Relaxed point defects in Ba2TiSi2O8 (P4bm)

Each is one defect in a periodic cell, named by the atoms that it adds and removes. Nearby atoms may have rearranged, and its site needn't be the most stable one. Unless it was free, the lattice is the bulk crystal's, which may come from another functional.

One O vacancy (Ba8O31Si8Ti4, charge +2), loosely relaxed in r2SCAN:
51
Lattice="0 8.5517 -5.2144 8.5517 0 -5.2144 -8.5517 0 -5.2144" pbc="T T T"
O 1.688 7.791 -14.071
O -0.764 6.873 -14.033
O -0.999 5.66 -11.582
O 2.855 7.563 -11.59
O 1.016 3.268 -11.421
O -5.262 7.522 -11.423
Ba -1.696 3.053 -10.534
Ba 5.492 6.872 -10.525
Ba 1.486 5.7 -10.326
Ba -2.844 7.068 -10.32
Ti -0.001 0 -9.276
O -1.691 0.76 -8.86
O 0.758 1.678 -8.82
O -3.577 2.515 -8.491
O 5.012 2.488 -8.481
O -6.056 3.524 -8.47
O 2.507 3.585 -8.515
O -0.059 4.152 -8.469
O -2.5 5.024 -8.471
O 6.041 4.965 -8.51
O -4.978 6.031 -8.49
O 3.53 6.057 -8.481
O 4.396 8.504 -8.467
O -0.46 6.742 -8.387
O 1.808 8.091 -8.373
Si -3.02 1.069 -7.961
Si 1.071 3.029 -7.959
Ti -4.278 4.272 -7.956
Ti 4.275 4.275 -7.98
Si 7.478 5.523 -7.956
Si -5.534 7.477 -7.961
Si 5.315 1.035 -7.794
Si -7.515 3.225 -7.796
Si -1.041 5.323 -7.796
Si 3.233 7.512 -7.796
Ti -0.001 8.551 -7.811
O -2.853 0.983 -6.377
O 1 2.894 -6.371
O 4.274 4.275 -6.261
O 5.259 1.023 -6.206
O -4.275 4.271 -6.236
O -1.021 5.278 -6.207
O -0.006 8.55 -5.98
Ba -5.505 1.67 -5.319
Ba 1.694 5.499 -5.313
Ba 2.842 1.475 -5.1
Ba -1.488 2.851 -5.104
O -4.397 0.041 -3.252
O 0.054 4.398 -3.252
O -1.811 0.457 -3.159
O 0.455 1.806 -3.175

One O vacancy (Ba8O31Si8Ti4, charge +1, atomic moments summing to 0.9 μB), loosely relaxed in r2SCAN:
51
Lattice="0 8.5517 -5.2144 8.5517 0 -5.2144 -8.5517 0 -5.2144" pbc="T T T"
O 1.696 7.689 -14.075
O -0.836 6.889 -14.007
O -1.01 5.658 -11.569
O 2.862 7.536 -11.584
O 1.019 3.279 -11.436
O -5.224 7.504 -11.442
Ba -1.688 3.022 -10.538
Ba 5.533 6.908 -10.543
Ba 1.483 5.69 -10.295
Ba -2.843 7.091 -10.284
Ti -0.003 -0.001 -9.273
O -1.702 0.862 -8.866
O 0.829 1.663 -8.796
O -3.646 2.512 -8.478
O 4.967 2.501 -8.498
O -6.061 3.572 -8.481
O 2.504 3.618 -8.5
O -0.059 4.119 -8.469
O 6.044 4.931 -8.497
O -2.495 4.978 -8.479
O -4.914 6.034 -8.479
O 3.578 6.045 -8.5
O 4.453 8.481 -8.472
O -0.477 6.713 -8.415
O 1.877 8.07 -8.419
Si -3.015 1.09 -7.96
Ti 4.274 4.274 -7.959
Si -5.54 7.457 -7.959
Si 1.085 3.02 -7.947
Ti -4.278 4.273 -7.934
Si 7.463 5.53 -7.944
Si 5.274 1.046 -7.817
Si -7.516 3.25 -7.812
Si -1.039 5.298 -7.812
Si 3.275 7.501 -7.817
Ti -0.002 8.55 -7.824
O -2.862 1.008 -6.372
O 1.01 2.891 -6.358
O 5.223 1.043 -6.227
O -4.279 4.271 -6.217
O 4.274 4.276 -6.24
O -1.022 5.266 -6.221
Ba -5.536 1.638 -5.327
Ba 1.685 5.527 -5.323
Ba 2.841 1.456 -5.07
Ba -1.486 2.857 -5.081
O -4.454 0.063 -3.256
O 0.055 4.43 -3.253
O -1.879 0.481 -3.207
O 0.473 1.836 -3.202
O -0.005 0 -0.713

One Ba vacancy (Ba7O32Si8Ti4, charge -2), loosely relaxed in r2SCAN:
51
Lattice="0 8.5517 -5.2144 8.5517 0 -5.2144 -8.5517 0 -5.2144" pbc="T T T"
O -0.682 6.782 -13.755
O 1.774 7.897 -13.735
O 1.016 2.986 -11.555
O -1.283 5.283 -11.551
O -5.335 7.491 -11.482
O 3.286 7.553 -11.483
Ba -1.428 2.838 -10.434
Ba 5.699 7.018 -10.434
Ba -2.729 7.097 -10.413
O 6.067 4.894 -8.693
O -1.782 0.648 -8.641
O 0.645 1.797 -8.58
O -3.628 2.48 -8.639
O 4.96 2.499 -8.593
O -2.471 4.91 -8.578
O 2.566 3.518 -8.491
O -6.044 3.591 -8.548
O 0.031 4.297 -8.483
O -4.921 6.043 -8.522
O 3.661 6.04 -8.491
O -0.746 6.833 -8.494
O 1.775 7.957 -8.489
O -4.277 8.548 -8.509
O 4.272 8.53 -8.506
Ti -0.017 0.025 -8.028
Ti -4.246 4.246 -8.031
Ti 4.276 4.283 -8.017
Ti 0.005 8.55 -8.02
Si -3.181 1.083 -7.944
Si 1.106 3.204 -7.887
Si -1.062 5.373 -7.889
Si 7.422 5.353 -7.905
Si 3.17 7.443 -7.868
Si -5.366 7.454 -7.838
O -3.188 1.076 -6.353
O -0.12 0.188 -6.342
O 5.372 1.089 -6.309
O 1.067 3.214 -6.289
O -4.09 4.132 -6.345
O 4.284 4.287 -6.306
O -1.051 5.336 -6.29
Ba 2.736 1.405 -5.217
Ba -5.714 1.551 -5.195
Ba -1.487 2.782 -5.219
Ba 1.504 5.764 -5.167
O 0.61 1.792 -3.48
O -1.777 0.67 -3.384
O 0.018 4.293 -3.263
Si -3.177 1.095 -2.684
Si 1.079 3.144 -2.694
O -0.005 0.006 -1.095

One interstitial O atom (Ba8O33Si8Ti4, charge -2), relaxed in r2SCAN:
53
Lattice="0 8.5517 -5.2144 8.5517 0 -5.2144 -8.5517 0 -5.2144" pbc="T T T"
O -0.641 6.745 -13.811
O 1.761 7.862 -13.843
Ti 0.031 8.536 -13.282
Si 3.235 7.694 -13.003
O 0.001 8.524 -11.574
O 1.119 3.161 -11.525
O -1.029 5.305 -11.54
O -5.306 7.449 -11.483
O 3.155 7.446 -11.394
Ba -2.734 7.061 -10.512
Ba 5.705 7.115 -10.462
Ba -1.461 2.743 -10.439
Ba 1.533 5.741 -10.434
O -1.808 0.582 -8.571
O 0.568 1.824 -8.606
O 4.967 2.508 -8.634
O -6.002 3.552 -8.585
O 2.448 3.704 -8.612
O 6.084 4.905 -8.594
O -2.568 5.017 -8.563
O 3.695 6.081 -8.562
O -0.726 6.842 -8.562
O -3.528 2.565 -8.487
O -0.051 4.32 -8.499
O 1.716 7.806 -8.473
O -5.168 6.025 -8.354
O -3.686 7.953 -8.31
Ti 4.287 4.236 -8.068
Si -3.182 1.113 -7.875
Si 1.061 3.213 -7.909
Ti -4.326 4.378 -7.943
Si 7.49 5.336 -7.918
Si -1.143 5.42 -7.891
Si 3.17 7.458 -7.867
Si 5.136 1.032 -7.798
O 3.337 0.938 -7.74
O 4.285 4.247 -6.361
O -3.172 1.049 -6.277
O 1.05 3.229 -6.319
O -1.098 5.379 -6.299
O 5.394 1.113 -6.19
O -4.296 4.312 -6.223
Ba 2.82 1.476 -5.239
Ba -5.739 1.458 -5.101
Ba -1.502 2.78 -5.15
Ba 1.511 5.773 -5.148
O 0.723 1.733 -3.372
O 0.044 4.239 -3.291
O 4.203 0.075 -3.239
O -1.753 0.873 -3.167
Ti -0.095 0.056 -2.732
Si 1.143 3.138 -2.688
O -0.033 0.045 -1.012

One interstitial O atom (Ba8O33Si8Ti4, charge -1, atomic moments summing to 0.9 μB), loosely relaxed in r2SCAN:
53
Lattice="0 8.5517 -5.2144 8.5517 0 -5.2144 -8.5517 0 -5.2144" pbc="T T T"
O -0.527 6.746 -13.793
O 1.861 7.965 -13.812
O 1.072 3.143 -11.494
O -1.007 5.325 -11.525
O 3.193 7.41 -11.503
O -5.341 7.477 -11.485
Ba -2.772 7.024 -10.495
Ba -1.474 2.738 -10.447
Ba 1.486 5.746 -10.388
Ba 5.766 7.121 -10.403
O 0.6 1.821 -8.601
O 5.018 2.563 -8.573
O 2.441 3.797 -8.623
O 6.105 4.962 -8.568
O 3.697 6.13 -8.577
O -0.709 6.796 -8.574
O -1.775 0.53 -8.54
O -3.444 2.529 -8.497
O -5.977 3.391 -8.508
O -0.07 4.281 -8.49
O -2.587 5.02 -8.547
O -5.172 5.873 -8.489
O 1.721 7.862 -8.499
O -3.993 8.153 -8.455
Ti 0.072 0.01 -8.038
Ti -4.286 4.221 -7.953
Ti 4.28 4.326 -8.041
Si -3.143 1.077 -7.853
Si 1.09 3.217 -7.907
Si -1.151 5.388 -7.886
Si 7.533 5.354 -7.902
Si -5.341 7.374 -7.886
Si 3.165 7.495 -7.866
Si 5.134 1.073 -7.781
O 3.352 1.495 -7.718
O 0.071 0.016 -6.333
O -3.143 1.037 -6.258
O 1.068 3.237 -6.314
O 4.302 4.37 -6.342
O -1.111 5.36 -6.293
O 5.377 1.036 -6.182
O -4.272 4.207 -6.245
O -0.081 8.524 -6.241
Ba 2.725 1.411 -5.198
Ba -1.459 2.766 -5.155
Ba 1.454 5.774 -5.238
Ba -5.713 1.474 -5.135
O 0.604 1.735 -3.349
O 0.081 4.254 -3.284
O 4.214 0.095 -3.234
O -1.838 0.756 -3.188
Ti -0.136 0.019 -2.74
Si 1.115 3.109 -2.655

One interstitial Ba atom (Ba9O32Si8Ti4, charge +2), loosely relaxed in r2SCAN:
53
Lattice="0 8.5517 -5.2144 8.5517 0 -5.2144 -8.5517 0 -5.2144" pbc="T T T"
O -0.908 6.936 -13.572
O 1.554 7.536 -13.496
Si -1.119 5.422 -13.021
Si 3.118 7.443 -13.039
Ti -0.05 8.51 -12.831
O 0.999 2.935 -11.456
O 3.253 7.43 -11.454
O -5.448 7.697 -11.461
O -1.089 5.338 -11.436
O -0.049 8.518 -11.105
Ba -1.785 2.975 -10.53
Ba 5.759 6.993 -10.515
Ba -2.901 7.051 -10.471
Ba 1.479 5.731 -10.408
O -0.522 6.594 -8.849
O -1.565 0.857 -8.598
O -2.454 4.917 -8.573
O -4.852 6.098 -8.57
O -3.642 2.506 -8.541
O 5.001 2.59 -8.471
O 2.551 3.65 -8.517
O -0.02 4.024 -8.504
O 6.043 4.939 -8.512
O 1.78 8.07 -8.537
Ti -0.25 8.479 -8.503
O 4.427 8.504 -8.461
O -6.039 3.571 -8.373
O 3.538 6.082 -8.376
O 0.962 1.541 -8.242
Ti -4.202 4.337 -8.032
Si -0.979 5.288 -7.969
Si -3.036 1.11 -7.944
Ti 4.291 4.36 -7.89
Si 3.171 7.577 -7.853
Si 1.18 3.094 -7.823
O -0.711 8.312 -6.86
O 5.324 0.985 -6.367
O -2.957 1.086 -6.355
O -0.876 5.399 -6.383
O -4.088 4.43 -6.313
O 1.166 3.188 -6.229
O 4.294 4.358 -6.165
Ba -5.027 2.219 -5.395
Ba -7.58 0.338 -5.349
Ba 2.809 1.383 -5.16
Ba -1.349 2.907 -5.191
Ba 1.759 5.428 -5.194
O -2.053 0.534 -3.671
O 0.444 1.836 -3.412
O -4.606 0.164 -3.305
O 0.075 4.411 -3.175
Si -3.303 1.061 -2.737
Si 1.025 3.139 -2.627

One interstitial Ba atom (Ba9O32Si8Ti4, charge +1, atomic moments summing to 0.9 μB), loosely relaxed in r2SCAN:
53
Lattice="0 8.5517 -5.2144 8.5517 0 -5.2144 -8.5517 0 -5.2144" pbc="T T T"
O -0.925 6.929 -13.673
O 1.565 7.465 -13.454
Si 3.122 7.422 -13.032
Ti -0.083 8.504 -12.645
O 0.976 2.925 -11.455
O -1.098 5.389 -11.486
O -5.495 7.785 -11.45
O 3.295 7.407 -11.446
O -0.021 8.512 -10.844
Ba -1.808 3.022 -10.553
Ba 5.8 7.02 -10.524
Ba -2.896 7.062 -10.46
Ba 1.476 5.741 -10.41
O -0.522 6.569 -8.857
O -1.579 0.88 -8.73
O -3.675 2.507 -8.572
O 2.557 3.674 -8.554
O -4.807 6.085 -8.56
O 1.797 8.074 -8.583
Ti -0.211 8.484 -8.592
O 4.981 2.577 -8.493
O -0.012 4.024 -8.501
O -2.446 4.891 -8.548
O 6.027 4.924 -8.531
O 4.421 8.509 -8.47
O -6.052 3.588 -8.355
O 3.527 6.098 -8.305
O 1.023 1.55 -8.184
Si -3.009 1.116 -8.018
Ti -4.205 4.318 -8.004
Si -0.97 5.281 -7.959
Ti 4.284 4.358 -7.899
Si 7.429 5.451 -7.864
Si 1.202 3.103 -7.827
Si 3.159 7.611 -7.839
O -0.674 8.313 -6.934
O 5.337 1.002 -6.377
O -2.895 1.094 -6.423
O -0.869 5.397 -6.373
O -4.096 4.36 -6.284
O 1.201 3.246 -6.231
O 4.303 4.338 -6.171
Ba -5.065 2.12 -5.408
Ba -7.751 0.309 -5.202
Ba 2.778 1.374 -5.188
Ba -1.346 2.894 -5.193
Ba 1.772 5.454 -5.163
O -2.061 0.54 -3.696
O 0.459 1.847 -3.434
O -4.598 0.147 -3.295
O 0.058 4.395 -3.188
Si -3.296 1.057 -2.748
Si 1.015 3.139 -2.624

One interstitial Ti atom (Ba8O32Si8Ti5, charge +4), loosely relaxed in r2SCAN:
53
Lattice="0 8.5517 -5.2144 8.5517 0 -5.2144 -8.5517 0 -5.2144" pbc="T T T"
Ti -0.177 8.444 -14.685
O 1.606 7.871 -13.84
Si 3.041 7.601 -13.059
O -0.966 5.604 -11.676
O 2.592 8.241 -11.599
O 0.999 3.283 -11.373
O -5.218 7.472 -11.435
O -0.215 8.528 -11.273
Ba -1.687 3.119 -10.643
Ba 5.483 6.781 -10.565
Ba 1.429 5.811 -10.38
Ba -2.615 7.203 -10.425
O 7.818 6.76 -8.99
O -1.736 0.679 -8.933
O 0.698 1.585 -8.802
O 2.45 3.64 -8.625
O 6.066 4.879 -8.551
O 4.931 2.442 -8.495
O -3.442 2.589 -8.474
O -0.146 4.118 -8.505
O 3.619 6.061 -8.549
O -0.478 6.741 -8.453
O -4.312 8.491 -8.501
O -2.573 5.164 -8.352
O 1.818 7.978 -8.381
O -5.957 3.631 -8.312
Si 1.042 3.064 -8.139
Si -3.017 1.088 -7.967
Ti 4.27 4.253 -8.04
Si 7.507 5.437 -8.037
Si -1.046 5.357 -7.792
Si 3.276 7.487 -7.815
Si -7.454 3.244 -7.744
Ti -4.19 4.286 -7.719
O -5.097 6.082 -7.681
Ti 1.024 0.617 -6.965
O 1.071 2.547 -6.564
O -2.908 1.021 -6.394
O 4.193 4.209 -6.318
O 5.342 0.954 -6.246
O -0.873 5.254 -6.217
O 0.007 8.487 -6.07
O -4.038 4.057 -6.032
Ba -5.45 1.632 -5.374
Ba 1.702 5.555 -5.311
Ba -1.483 2.793 -5.095
Ba 3.204 1.847 -4.942
O 4.365 0.017 -3.271
O 0.109 4.34 -3.308
O -1.736 0.566 -3.234
O 0.663 1.79 -3.158
Ti 0.062 0.003 -2.725
Si -3.188 1.014 -2.618

One interstitial Ti atom (Ba8O32Si8Ti5, charge +3, atomic moments summing to 0.9 μB), loosely relaxed in r2SCAN:
53
Lattice="0 8.5517 -5.2144 8.5517 0 -5.2144 -8.5517 0 -5.2144" pbc="T T T"
Ti -0.158 8.461 -14.633
O 1.661 7.789 -13.984
Si 3.033 7.581 -13.115
O -1.005 5.585 -11.655
O 2.549 8.174 -11.668
O 1.026 3.352 -11.384
O -5.182 7.465 -11.447
O -0.186 8.543 -11.024
Ba -1.693 3.094 -10.616
Ba 5.484 6.755 -10.58
Ba 1.406 5.859 -10.355
Ba -2.58 7.249 -10.396
O -1.688 0.781 -8.86
O 0.781 1.627 -8.91
O 7.736 6.795 -8.928
O 2.465 3.668 -8.607
O 3.625 6.058 -8.557
O 4.924 2.437 -8.467
O -3.508 2.579 -8.511
O -0.121 4.118 -8.506
O 6.056 4.848 -8.549
O -4.301 8.493 -8.503
O 4.429 8.534 -8.495
O -5.97 3.645 -8.367
O -2.542 5.138 -8.371
O -0.445 6.733 -8.407
O 1.874 8.032 -8.405
Si 1.062 3.044 -8.145
Si -3.022 1.113 -7.965
Ti 4.261 4.24 -8.016
Si 7.476 5.444 -8.021
Si -7.452 3.29 -7.753
Ti -4.195 4.281 -7.761
Si -1.026 5.338 -7.784
O -5.051 6.069 -7.773
Si 3.307 7.488 -7.824
Ti 0.878 0.521 -7.027
O 1.035 2.516 -6.592
O -2.941 1.063 -6.388
O 4.177 4.202 -6.295
O 5.303 0.943 -6.213
O -0.884 5.226 -6.204
O -4.055 4.066 -6.07
O 0.092 8.531 -6.103
Ba -5.483 1.628 -5.376
Ba 1.718 5.56 -5.326
Ba -1.45 2.753 -5.069
Ba 3.078 1.731 -4.933
O 0.11 4.39 -3.307
O -1.743 0.569 -3.181
O 0.64 1.838 -3.147
Ti 0.087 0.024 -2.71
Si -3.202 1.007 -2.585

One interstitial Si atom (Ba8O32Si9Ti4, charge +4), loosely relaxed in r2SCAN:
53
Lattice="0 8.5517 -5.2144 8.5517 0 -5.2144 -8.5517 0 -5.2144" pbc="T T T"
O -0.458 6.776 -13.811
O 1.885 8.169 -13.588
Ti -0.2 8.491 -13.171
O 0.942 3.375 -11.518
O -1.056 5.452 -11.515
O -5.38 7.509 -11.456
O -0.162 8.509 -11.485
O 3.333 7.522 -11.441
Ba 5.998 7.177 -10.579
Ba -1.565 2.953 -10.493
Ba 1.36 5.909 -10.481
Ba -2.785 7.067 -10.427
O -1.749 0.739 -8.649
O -2.409 4.734 -8.551
O -4.759 6.202 -8.598
O -0.604 6.714 -8.595
O 0.811 1.681 -8.529
O -3.883 2.313 -8.495
O -6.17 3.774 -8.52
O 0.196 4.254 -8.546
O 1.825 7.993 -8.534
O 4.409 8.217 -8.475
Si 2.413 1.201 -8.415
O 5.368 2.757 -8.402
O 5.897 5.398 -8.448
O 2.744 2.833 -8.276
O 3.149 5.733 -8.287
Ti -4.261 4.228 -8.071
Ti -0.016 8.511 -7.997
Si -3.196 0.933 -7.926
Si -1.021 5.31 -7.91
Si 7.419 5.455 -7.876
Si 5.484 1.278 -7.793
Si 1.111 3.199 -7.777
Ti 4.443 4.366 -7.827
Si 3.135 7.315 -7.826
Si -5.232 7.453 -7.779
O -4.28 4.161 -6.386
O -3.137 0.959 -6.341
O -0.974 5.258 -6.328
O -0.003 8.457 -6.296
O 5.297 1.129 -6.237
Ba -5.691 1.637 -6.2
O 1.094 3.158 -6.222
O 4.489 4.332 -6.128
Ba -1.511 2.762 -5.301
Ba 1.479 5.748 -5.238
Ba 2.793 1.455 -4.964
O -0.249 4.249 -3.353
O -1.906 0.453 -3.299
O -4.593 0.522 -3.208
O 0.604 1.796 -3.235
Si 0.923 3.303 -2.688

One interstitial Si atom (Ba8O32Si9Ti4, charge +3, atomic moments summing to 0.6 μB), loosely relaxed in r2SCAN:
53
Lattice="0 8.5517 -5.2144 8.5517 0 -5.2144 -8.5517 0 -5.2144" pbc="T T T"
O -0.476 6.786 -13.761
O 1.878 8.178 -13.535
Ti -0.158 8.5 -13.088
Si 3.313 7.501 -12.948
O 0.937 3.372 -11.57
O -1.081 5.43 -11.498
O -5.353 7.429 -11.516
O 3.335 7.478 -11.386
O -0.194 8.482 -11.401
Ba 5.988 7.188 -10.554
Ba -1.514 2.935 -10.46
Ba 1.369 5.857 -10.492
Ba -2.813 7.089 -10.415
Si 2.414 1.239 -8.715
O -1.713 0.716 -8.635
O -6.167 3.786 -8.555
O -2.392 4.749 -8.56
O -0.585 6.714 -8.612
O 1.843 7.999 -8.556
O -3.835 2.331 -8.549
O 0.227 4.265 -8.474
O -4.762 6.227 -8.549
O 4.413 8.239 -8.501
O 0.76 1.704 -8.398
O 5.351 2.737 -8.356
O 5.877 5.367 -8.431
O 3.182 5.721 -8.38
O 2.724 2.858 -8.127
Ti -4.256 4.254 -8.099
Si -3.171 0.947 -7.958
Ti -0.016 8.515 -8.043
Si -1.004 5.317 -7.906
Si 7.396 5.451 -7.86
Si 3.159 7.285 -7.89
Si 5.476 1.244 -7.767
Ti 4.399 4.327 -7.797
Si 1.113 3.179 -7.668
O -3.151 0.973 -6.372
Ba -5.761 1.535 -6.439
O -4.268 4.15 -6.418
O -1.001 5.307 -6.321
O 0.03 8.471 -6.344
O 5.392 1.117 -6.196
O 1.028 3.212 -6.112
O 4.431 4.33 -6.098
Ba -1.575 2.796 -5.3
Ba 1.464 5.793 -5.207
Ba 2.829 1.468 -5.08
O -0.264 4.264 -3.371
O -1.894 0.465 -3.31
O 0.618 1.803 -3.287
O -4.56 0.481 -3.094
Si 0.919 3.315 -2.741

O in place of one Ba atom (Ba7O33Si8Ti4, charge -2), loosely relaxed in r2SCAN:
52
Lattice="0 8.5517 -5.2144 8.5517 0 -5.2144 -8.5517 0 -5.2144" pbc="T T T"
O 1.753 7.949 -13.84
O -0.712 6.777 -13.686
O 2.268 6.565 -11.689
O 0.984 2.937 -11.502
O -1.328 5.258 -11.502
O -5.349 7.472 -11.481
O 3.353 7.635 -11.407
Ba -1.444 2.833 -10.406
Ba 5.801 7.011 -10.361
Ba -2.787 7.075 -10.363
O 6.074 4.842 -8.653
O -1.796 0.635 -8.614
O 0.605 1.805 -8.565
O -3.634 2.475 -8.608
O -2.467 4.882 -8.572
O -4.882 6.024 -8.617
O 4.919 2.446 -8.542
O 2.555 3.506 -8.494
O -6.043 3.556 -8.466
O 0.042 4.311 -8.493
O 3.673 6.024 -8.47
O -0.758 6.824 -8.497
O 1.76 7.949 -8.473
O 4.26 8.527 -8.495
O -4.34 8.476 -8.422
Ti -0.024 0.032 -7.99
Ti 4.258 4.247 -7.994
Ti -4.239 4.252 -7.991
Ti -0.017 8.528 -7.998
Si -3.196 1.072 -7.915
Si 1.092 3.208 -7.889
Si -1.062 5.362 -7.892
Si 3.163 7.431 -7.867
Si 7.415 5.332 -7.849
Si -5.501 7.328 -7.837
O -0.106 0.233 -6.311
O 5.315 1.023 -6.258
O -3.201 1.068 -6.325
O 1.058 3.226 -6.289
O -4.034 4.185 -6.311
O 4.231 4.202 -6.281
O -1.049 5.328 -6.292
O -0.053 8.494 -6.284
Ba -1.493 2.772 -5.176
Ba 1.469 5.756 -5.194
Ba -5.752 1.474 -5.142
Ba 2.76 1.537 -5.15
O 0.573 1.794 -3.441
O -1.821 0.635 -3.331
O 0.041 4.31 -3.209
Si -3.239 1.027 -2.64
Si 1.063 3.134 -2.634

O in place of one Ba atom (Ba7O33Si8Ti4, charge -1, atomic moments summing to 0.8 μB), loosely relaxed in r2SCAN:
52
Lattice="0 8.5517 -5.2144 8.5517 0 -5.2144 -8.5517 0 -5.2144" pbc="T T T"
O -0.692 6.763 -13.756
O 1.736 7.904 -13.786
O 1.006 2.991 -11.539
O -1.266 5.272 -11.541
O 3.136 7.422 -11.52
O -5.274 7.537 -11.38
O 2.192 6.476 -11.183
Ba -1.419 2.854 -10.431
Ba 5.857 7.05 -10.365
Ba -2.631 7.142 -10.432
O -1.819 0.616 -8.658
O -3.63 2.468 -8.658
O 6.057 4.863 -8.663
O 0.613 1.791 -8.556
O 4.925 2.461 -8.557
O -2.496 4.905 -8.569
O -4.958 5.996 -8.566
O 2.551 3.523 -8.488
O -6.044 3.563 -8.537
O 0.022 4.308 -8.496
O -0.773 6.835 -8.48
O 4.229 8.54 -8.491
O -4.285 8.505 -8.425
O 3.676 6.031 -8.346
O 1.744 7.882 -8.331
Ti -0.068 0.029 -8.034
Ti -4.245 4.209 -8.028
Ti 4.263 4.251 -7.964
Si -5.414 7.411 -8.036
Si -3.203 1.076 -7.939
Si 1.084 3.21 -7.893
Si 7.427 5.324 -7.895
Si -1.082 5.366 -7.893
Ti -0.009 8.527 -7.948
Si 3.185 7.45 -7.763
O -3.172 1.103 -6.353
O -0.169 0.133 -6.347
O 5.301 1.013 -6.265
O 1.051 3.224 -6.293
O -4.14 4.114 -6.339
O 4.256 4.117 -6.252
O -1.074 5.324 -6.293
O -0.131 8.513 -6.234
Ba -5.684 1.625 -5.204
Ba 2.802 1.61 -5.175
Ba -1.468 2.797 -5.191
Ba 1.438 5.747 -5.246
O 0.629 1.753 -3.446
O -1.788 0.673 -3.336
O 0.023 4.276 -3.27
Si 1.07 3.129 -2.68
Si -3.182 1.08 -2.639

O in place of one Ba atom (Ba7O33Si8Ti4, charge -3, atomic moments summing to 0.8 μB), loosely relaxed in r2SCAN:
52
Lattice="0 8.5517 -5.2144 8.5517 0 -5.2144 -8.5517 0 -5.2144" pbc="T T T"
O 1.804 8.057 -13.818
O -0.656 6.766 -13.731
Si 2.986 7.256 -12.905
O 1.888 6.145 -12.218
O 1.03 2.932 -11.505
O -1.34 5.296 -11.502
O -5.378 7.442 -11.467
O 3.386 7.671 -11.39
Ba -1.422 2.843 -10.391
Ba 5.735 7.055 -10.425
Ba -2.826 7.084 -10.309
O 6.06 4.914 -8.657
O -1.823 0.597 -8.604
O -3.674 2.452 -8.6
O 4.973 2.489 -8.568
O -2.405 4.793 -8.553
O -4.763 6.078 -8.608
O 0.52 1.865 -8.55
O -6.055 3.623 -8.52
O 0.144 4.414 -8.462
O 3.627 5.992 -8.46
O 1.721 7.89 -8.461
O 4.227 8.503 -8.469
O 2.586 3.428 -8.437
O -0.844 6.859 -8.435
O -4.302 8.518 -8.411
Ti -0.004 0.03 -8.007
Ti 4.283 4.247 -7.988
Ti -4.24 4.273 -8.004
Si -3.218 1.055 -7.909
Si 1.099 3.226 -7.857
Si -1.045 5.37 -7.858
Si 3.128 7.398 -7.853
Si 7.419 5.357 -7.849
O -0.08 0.241 -6.326
O -3.218 1.054 -6.316
O 5.417 1.129 -6.27
O 1.052 3.237 -6.258
O -4.025 4.204 -6.323
O 4.274 4.217 -6.273
O -1.034 5.322 -6.259
O -0.043 8.55 -6.278
Ba 2.797 1.473 -5.211
Ba -1.504 2.764 -5.178
Ba -5.745 1.439 -5.094
Ba 1.485 5.76 -5.082
O -1.778 0.697 -3.358
O 0.65 1.78 -3.443
O -0.023 4.247 -3.193
Ti -0.019 0.005 -2.778
Si -3.211 1.056 -2.651
Si 1.09 3.14 -2.637

O in place of one Ba atom (Ba7O33Si8Ti4, charge +1, atomic moments summing to 0.9 μB), loosely relaxed in r2SCAN:
52
Lattice="0 8.5517 -5.2144 8.5517 0 -5.2144 -8.5517 0 -5.2144" pbc="T T T"
O 1.767 7.932 -13.795
O -0.643 6.817 -13.733
O 0.845 3.469 -11.581
O -0.81 5.119 -11.58
O 3.266 7.549 -11.561
O -5.305 7.521 -11.457
O 0.629 4.908 -11.347
Ba 5.609 6.929 -10.423
Ba -2.771 7.086 -10.406
Ba -1.615 2.663 -10.315
O -1.813 0.629 -8.56
O 0.609 1.834 -8.624
O -3.652 2.461 -8.558
O -2.444 4.885 -8.623
O -4.902 6.043 -8.577
O 4.973 2.519 -8.534
O -6.013 3.637 -8.526
O 0.055 4.331 -8.473
O 4.231 8.501 -8.526
O 2.577 3.486 -8.435
O 6.063 4.947 -8.427
O 3.615 5.991 -8.414
O -0.788 6.852 -8.433
O 1.719 7.901 -8.415
Ti -0.006 0.077 -8.019
Ti -4.201 4.271 -8.019
Si 7.536 5.366 -8.046
Si -3.24 1.035 -7.893
Si 1.087 3.206 -7.862
Ti 4.264 4.269 -7.893
Si -1.071 5.362 -7.862
Si -5.372 7.459 -7.941
Ti -0.005 8.54 -7.892
Si 3.155 7.43 -7.839
O -0.051 0.223 -6.329
O -3.263 1.011 -6.301
O 5.271 0.988 -6.299
O 1.035 3.18 -6.268
O -4.058 4.223 -6.329
O -1.097 5.308 -6.268
O 4.365 4.273 -6.185
Ba -1.535 2.74 -5.314
Ba 1.518 5.797 -5.304
Ba 2.657 1.338 -5.204
Ba -5.742 1.502 -5.193
O 0.021 4.299 -3.492
O -4.27 0.004 -3.36
O -1.755 0.698 -3.323
O 0.671 1.79 -3.208
Si 1.09 3.264 -2.832
Si -3.198 1.075 -2.677
O 0.003 0.08 -0.968
